Relaxed surfaces of FePt5 (Cmmm)

Miller indices refer to the conventional cell with roughly a = 3.9 Å, b = 11.8 Å, c = 4.0 Å. A slab's termination, or an adsorbate's site, needn't be the most stable one. Unless it was free, the lattice is the bulk crystal's, which may come from another functional.

A (152) slab (8 Fe and 40 Pt atoms, net moment 41.2 μB), relaxed in r2SCAN with the first 18 atoms held:
48
Lattice="7.3097 0 0 0.0466 8.7126 0 0 0 25.1984" pbc="T T F"
Pt 4.702 4.331 10.618
Pt 2.151 3.458 10.902
Pt 6.758 2.586 11.071
Fe 4.162 1.713 11.32
Pt 1.565 0.839 11.569
Pt 6.218 8.68 11.738
Pt 3.668 7.806 12.022
Pt 1.117 6.933 12.305
Pt 5.725 6.061 12.475
Fe 3.128 5.188 12.724
Pt 0.531 4.315 12.972
Pt 5.138 3.442 13.142
Pt 2.587 2.569 13.425
Pt 0.037 1.695 13.709
Pt 4.644 0.823 13.878
Fe 2.094 8.663 14.127
Pt 6.807 7.79 14.376
Pt 4.104 6.917 14.545
Fe 0.072 8.545 7.371
Pt 4.769 7.734 7.531
Pt 2.104 6.963 7.651
Pt 6.801 6.044 7.822
Pt 4.26 5.174 8.078
Pt 1.581 4.353 8.296
Fe 6.328 3.5 8.61
Pt 1.009 1.772 8.775
Pt 3.638 2.617 8.753
Pt 5.745 0.995 9.04
Pt 3.175 0.064 9.464
Pt 0.533 7.863 9.719
Fe 5.265 6.944 9.901
Pt 2.667 6.095 10.229
Pt 7.265 5.215 10.368
Pt 1.551 6.041 14.822
Pt 6.302 5.142 15.072
Pt 3.601 4.277 15.209
Fe 0.976 3.417 15.534
Pt 5.755 2.478 15.816
Pt 3.097 1.604 15.992
Pt 0.508 0.722 16.341
Pt 5.296 8.592 16.541
Pt 2.62 7.782 16.683
Fe 7.265 6.878 16.841
Pt 4.701 6.065 17.135
Pt 1.999 5.251 17.363
Pt 6.77 4.343 17.595
Pt 4.157 3.529 17.752
Pt 1.564 2.702 17.864

A (241) slab (7 Fe and 35 Pt atoms, net moment 35.5 μB), relaxed in r2SCAN with the first 16 atoms held:
42
Lattice="7.3097 0 0 3.1947 8.1686 0 0 0 24.4611" pbc="T T F"
Pt 1.563 3.131 10.34
Pt 4.266 3.966 10.645
Pt 6.816 4.86 10.852
Pt 9.366 5.755 11.059
Pt 4.759 6.59 11.364
Fe 7.356 7.466 11.601
Pt 6.758 0.174 11.837
Pt 2.151 1.009 12.142
Pt 4.702 1.903 12.349
Pt 7.252 2.798 12.556
Pt 2.645 3.633 12.861
Fe 5.242 4.509 13.097
Pt 7.839 5.386 13.334
Pt 3.232 6.221 13.639
Pt 5.782 7.115 13.846
Pt 8.333 8.009 14.053
Fe 0.089 0.139 7.375
Pt 2.574 0.963 7.532
Pt 5.271 1.75 7.729
Pt 7.812 2.696 7.882
Pt 3.117 3.549 8.086
Pt 5.758 4.33 8.349
Fe 8.395 5.173 8.674
Pt 3.692 6.083 8.719
Pt 6.361 6.887 9.015
Pt 8.895 7.704 9.206
Pt 0.965 0.508 9.645
Pt 3.72 1.299 9.938
Fe 6.287 2.264 10.073
Pt 0.524 0.709 14.322
Fe 3.106 1.572 14.609
Pt 5.711 2.502 14.737
Pt 8.494 3.326 15.165
Pt 3.705 4.233 15.461
Pt 6.242 5.051 15.661
Pt 8.911 5.926 15.839
Fe 4.219 6.807 16.02
Pt 6.821 7.594 16.337
Pt 6.329 0.228 16.578
Pt 1.621 1.117 16.756
Pt 4.176 1.971 16.893
Pt 6.758 2.797 17.129

A (001) slab (3 Fe and 15 Pt atoms, net moment 15.1 μB), relaxed in r2SCAN with the first 6 atoms held:
18
Lattice="3.8877 0 0 -1.9438 5.8479 0 0 0 24.0481" pbc="T T F"
Pt 1.944 0 11.041
Pt 0 1.925 11.041
Pt 1.944 3.923 11.041
Fe 0 0 13.007
Pt 1.944 1.867 13.007
Pt 0 3.981 13.007
Pt 1.944 0 7.159
Pt 0 1.933 7.203
Pt 1.944 3.915 7.203
Fe 0 0 8.982
Pt 1.944 1.875 9.098
Pt 0 3.973 9.098
Pt 1.944 0 15.013
Pt 0 1.91 14.954
Pt 1.944 3.938 14.954
Fe 0 0 16.846
Pt 1.944 1.908 16.907
Pt 0 3.94 16.907
